Relaxed crystal structures

Be2PbSiP4 (I-4), relaxed in r2SCAN:
{"group": "I-4", "cell": {"a": 5.305, "c": 10.63}, "sites": [["Be", "2a", 0, 0, 0], ["Be", "2c", 0, 0.5, 0.25], ["Pb", "2b", 0, 0, 0.5], ["Si", "2d", 0, 0.5, 0.75], ["P", "8g", 0.2129, 0.2206, 0.1355]]}

Be2PbGeP4 (I-4), relaxed in r2SCAN:
{"group": "I-4", "cell": {"a": 5.339, "c": 10.755}, "sites": [["Be", "2a", 0, 0, 0], ["Be", "2c", 0, 0.5, 0.25], ["Pb", "2b", 0, 0, 0.5], ["Ge", "2d", 0, 0.5, 0.75], ["P", "8g", 0.2056, 0.228, 0.1328]]}
